Relaxed surfaces of CaCu4P2 (P21/c)

Miller indices refer to the conventional cell with roughly a = 7.8 Å, b = 4.0 Å, c = 6.9 Å, beta = 107.2°. A slab's termination, or an adsorbate's site, needn't be the most stable one. Unless it was free, the lattice is the bulk crystal's, which may come from another functional.

A (10-1) slab (4 Ca, 16 Cu and 8 P atoms), relaxed in r2SCAN with the first 10 atoms held:
28
Lattice="4.0659 0 0 0 8.6768 0 0 0 26.2659" pbc="T T F"
P 3.941 0.444 11.645
P 0.125 4.725 11.685
Ca 2.033 6.923 11.665
Cu 2.21 3.863 12.466
Cu 0.261 2.394 12.886
Cu 2.294 1.021 13.38
Cu 0.177 8.23 13.8
P 1.908 2.972 14.62
Ca 0 5.169 14.6
P 2.158 7.367 14.581
Cu 2.258 4.589 7.913
Cu 0.233 3.141 8.143
P 2.261 2.302 8.495
Ca 0.036 8.664 8.625
P 2.063 6.637 8.708
Cu 0.012 5.697 9.425
Cu 1.702 4 10.128
Cu 3.747 2.688 10.52
Cu 1.821 1.316 10.826
Cu 3.854 2.1 15.44
Cu 1.714 0.728 15.746
Cu 3.735 8.093 16.138
Cu 2.045 6.395 16.841
Ca 2.069 3.429 17.641
P 0.03 5.456 17.558
P 0.228 1.114 17.771
Cu 2.265 0.275 18.123
Cu 0.225 7.504 18.353

A (100) slab (4 Ca, 16 Cu and 8 P atoms), relaxed in r2SCAN:
28
Lattice="4.0659 0 0 0 6.8383 0 0 0 28.9919" pbc="T T F"
Cu 2.035 1.078 7.95
Cu 4.064 4.497 7.95
Cu 0.003 2.199 8.53
Cu 2.03 5.618 8.53
P 2.035 3.333 8.656
P 4.064 6.752 8.656
Ca 2.051 1.053 10.845
Ca 4.048 4.472 10.845
P 0.124 2.188 12.619
P 1.909 5.607 12.619
Cu 2.212 3.298 13.024
Cu 3.887 6.717 13.024
Cu 1.76 0.987 14.07
Cu 0.273 4.407 14.07
Cu 3.793 2.106 14.922
Cu 2.306 5.526 14.922
Cu 1.854 3.215 15.968
Cu 0.179 6.634 15.968
P 2.157 0.906 16.373
P 3.942 4.325 16.373
Ca 0.018 2.041 18.147
Ca 2.015 5.46 18.147
P 2.031 3.18 20.336
P 0.002 6.599 20.336
Cu 2.036 0.895 20.462
Cu 4.063 4.314 20.462
Cu 0.002 2.016 21.042
Cu 2.031 5.435 21.042

A (20-1) slab (6 Ca, 24 Cu and 12 P atoms), relaxed in r2SCAN:
42
Lattice="4.0659 0 0 0 13.5246 0 0 0 26.3072" pbc="T T F"
P 4.057 8.652 7.599
Cu 2.019 7.667 7.836
Cu 4.043 6.321 8.032
Ca 2.047 10.639 8.321
P 1.982 5.555 9.076
P 3.926 12.805 9.206
Cu 1.891 0.29 9.289
Cu 1.923 3.14 9.513
Cu 3.927 1.643 9.555
Cu 3.977 4.533 9.65
Ca 0.018 7.862 10.356
Cu 0.219 10.99 10.803
P 2.188 9.882 11.223
P 0.076 3.012 11.344
Cu 2.326 12.31 11.267
Cu 0.289 0.132 11.443
Cu 2.163 1.782 11.564
Ca 2.035 4.992 12.183
Cu 1.872 8.156 12.759
Cu 3.846 9.634 12.985
P 3.966 6.985 13.113
P 1.933 0.087 13.194
Cu 1.813 10.963 13.322
Cu 3.905 12.441 13.548
Ca 0.002 2.08 14.124
Cu 0.131 5.29 14.743
Cu 2.322 6.941 14.865
P 2.109 4.06 14.963
Cu 0.293 8.287 15.04
P 0.155 10.714 15.084
Cu 2.252 9.606 15.504
Ca 2.051 12.735 15.951
Cu 1.944 2.539 16.657
Cu 3.956 3.932 16.794
Cu 1.894 5.429 16.752
Cu 3.924 6.782 17.018
P 1.893 7.792 17.101
P 4.015 1.517 17.231
Ca 0.014 9.958 17.986
Cu 2.01 0.751 18.275
Cu 4.052 12.93 18.471
P 2.024 11.945 18.708

A (30-2) slab (10 Ca, 40 Cu and 20 P atoms), relaxed in r2SCAN with the first 18 atoms held:
70
Lattice="4.0659 0 0 0 21.6713 0 0 0 25.5737" pbc="T T F"
P 2.158 10.473 11.013
P 3.941 21.309 11.013
P 0.125 3.748 12.211
P 1.908 14.584 12.211
Cu 0.261 1.179 12.735
Cu 2.21 2.707 12.729
Cu 1.772 12.015 12.735
Cu 3.889 13.542 12.729
Ca 2.033 5.869 12.787
Cu 1.856 9.032 12.845
Cu 3.805 10.559 12.839
Ca 0 16.705 12.787
Cu 0.177 19.868 12.845
Cu 2.294 21.395 12.839
P 3.941 7.99 13.363
P 2.158 18.826 13.363
P 1.908 1.265 14.561
P 0.125 12.101 14.561
P 0.072 8.629 7.574
P 1.961 19.464 7.574
Cu 2.126 7.707 8.034
Ca 2.07 10.706 7.986
Cu 3.973 18.543 8.034
Ca 4.028 21.542 7.986
Cu 0.116 6.293 8.182
Cu 1.917 17.129 8.182
Cu 0.19 3.191 8.315
Cu 2.227 4.595 8.321
Cu 1.843 14.026 8.315
Cu 3.872 15.43 8.321
P 2.216 2.198 8.468
P 3.883 13.034 8.468
P 1.934 6.208 9.849
P 0.099 17.044 9.849
Cu 3.915 5.083 10.309
Cu 2.184 15.919 10.309
Cu 1.834 0.692 10.422
Ca 4.059 8.36 10.446
Cu 0.199 11.528 10.422
Ca 2.039 19.195 10.446
Cu 3.782 2.109 10.514
Cu 1.756 3.499 10.462
Cu 2.317 12.945 10.514
Cu 0.277 14.335 10.462
Ca 0.007 3.379 15.128
Cu 2.31 8.239 15.112
Cu 0.284 9.63 15.06
Ca 2.026 14.215 15.128
Cu 3.789 19.075 15.112
Cu 1.749 20.465 15.06
Cu 3.867 0.211 15.152
Cu 2.232 11.047 15.152
Cu 0.151 6.656 15.265
Cu 1.882 17.491 15.265
P 2.132 5.53 15.725
P 3.967 16.366 15.725
P 1.85 9.54 17.106
P 0.183 20.376 17.106
Cu 1.839 7.144 17.252
Cu 3.876 8.548 17.258
Cu 0.194 17.979 17.252
Cu 2.223 19.384 17.258
Cu 3.95 5.446 17.392
Cu 2.149 16.281 17.392
Cu 1.94 4.032 17.539
Cu 0.093 14.867 17.539
Ca 1.995 1.032 17.588
Ca 0.037 11.868 17.588
P 3.994 3.11 18
P 2.105 13.946 18

A (10-2) slab (8 Ca, 32 Cu and 16 P atoms), relaxed in r2SCAN:
56
Lattice="4.0659 0 0 0 15.0392 0 0 0 29.0439" pbc="T T F"
Cu 2.186 2.109 7.9
Cu 3.913 9.629 7.9
P 0.145 1.45 8.378
P 1.888 8.97 8.378
Cu 0.433 3.574 9.119
Cu 1.6 11.093 9.119
Ca 3.863 7.01 9.363
Ca 2.236 14.53 9.363
Cu 2.436 2.784 10.232
P 1.823 5.044 10.218
Cu 3.663 10.304 10.232
P 0.21 12.564 10.218
Cu 0.313 1.461 10.789
Cu 1.72 8.981 10.789
Cu 3.856 4.597 11.375
Cu 2.243 12.116 11.375
P 2.279 1.072 11.908
P 3.82 8.592 11.908
Cu 1.79 3.442 12.462
Cu 0.243 10.961 12.462
Ca 1.926 6.576 12.799
Ca 0.107 14.096 12.799
Cu 3.861 2.275 13.287
Cu 2.238 9.794 13.287
P 0.018 4.573 13.705
P 2.015 12.092 13.705
Cu 1.922 1.1 14.208
Cu 0.111 8.62 14.208
Cu 2.144 4.075 14.836
Cu 3.955 11.594 14.836
P 4.048 0.602 15.339
P 2.051 8.122 15.339
Cu 0.205 2.9 15.757
Cu 1.828 10.42 15.757
Ca 3.959 6.118 16.244
Ca 2.14 13.638 16.244
Cu 2.276 1.733 16.581
Cu 3.823 9.253 16.581
P 1.787 4.103 17.136
P 0.246 11.622 17.136
Cu 0.21 0.578 17.669
Cu 1.823 8.098 17.669
Cu 3.753 3.714 18.255
Cu 2.346 11.233 18.255
P 2.243 0.131 18.826
Cu 1.63 2.391 18.812
P 3.856 7.65 18.826
Cu 0.403 9.91 18.812
Ca 1.83 5.684 19.681
Ca 0.203 13.204 19.681
Cu 3.633 1.601 19.925
Cu 2.466 9.121 19.925
P 3.921 3.725 20.666
P 2.178 11.245 20.666
Cu 1.88 3.066 21.144
Cu 0.153 10.585 21.144

A (102) slab (8 Ca, 32 Cu and 16 P atoms), relaxed in r2SCAN:
56
Lattice="4.0659 0 0 0 18.8894 0 0 0 24.5687" pbc="T T F"
P 0.179 1.348 7.648
P 1.854 10.792 7.648
Cu 0.467 9.019 7.774
Cu 1.566 18.464 7.774
Cu 1.987 6.875 7.971
Cu 0.046 16.319 7.971
Ca 0.038 4.147 8.338
Ca 1.995 13.592 8.338
Cu 2.245 1.822 8.647
Cu 3.854 11.266 8.647
P 4.025 7.008 8.721
P 2.074 16.453 8.721
Cu 2.487 9.057 9.083
Cu 3.612 18.501 9.083
Cu 0.266 1.67 10.191
Cu 1.767 11.115 10.191
P 1.974 3.472 10.306
P 0.059 12.917 10.306
Cu 0.347 8.722 10.479
Cu 1.686 18.167 10.479
Ca 2.171 6.298 10.954
Ca 3.928 15.743 10.954
Cu 3.934 3.85 11.455
Cu 2.165 13.294 11.455
Cu 2.27 1.58 11.631
P 2.313 9.148 11.553
Cu 3.828 11.025 11.631
P 3.786 18.593 11.553
Cu 1.795 3.691 12.938
Cu 0.238 13.136 12.938
P 0.28 5.568 13.016
P 1.753 15.012 13.016
Cu 0.132 1.421 13.114
Cu 1.901 10.866 13.114
Ca 0.138 8.417 13.615
Ca 1.895 17.862 13.615
Cu 2.38 5.993 14.09
Cu 3.719 15.438 14.09
P 2.092 1.798 14.263
P 4.007 11.243 14.263
Cu 3.8 3.601 14.377
Cu 2.299 13.045 14.377
Cu 0.454 5.659 15.486
Cu 1.579 15.104 15.486
P 1.992 7.708 15.848
P 0.041 17.152 15.848
Cu 1.821 3.449 15.921
Cu 0.212 12.894 15.921
Ca 4.028 1.124 16.231
Ca 2.071 10.568 16.231
Cu 4.02 7.841 16.597
Cu 2.079 17.286 16.597
Cu 2.5 5.697 16.795
Cu 3.599 15.141 16.795
P 3.887 3.923 16.921
P 2.212 13.368 16.921
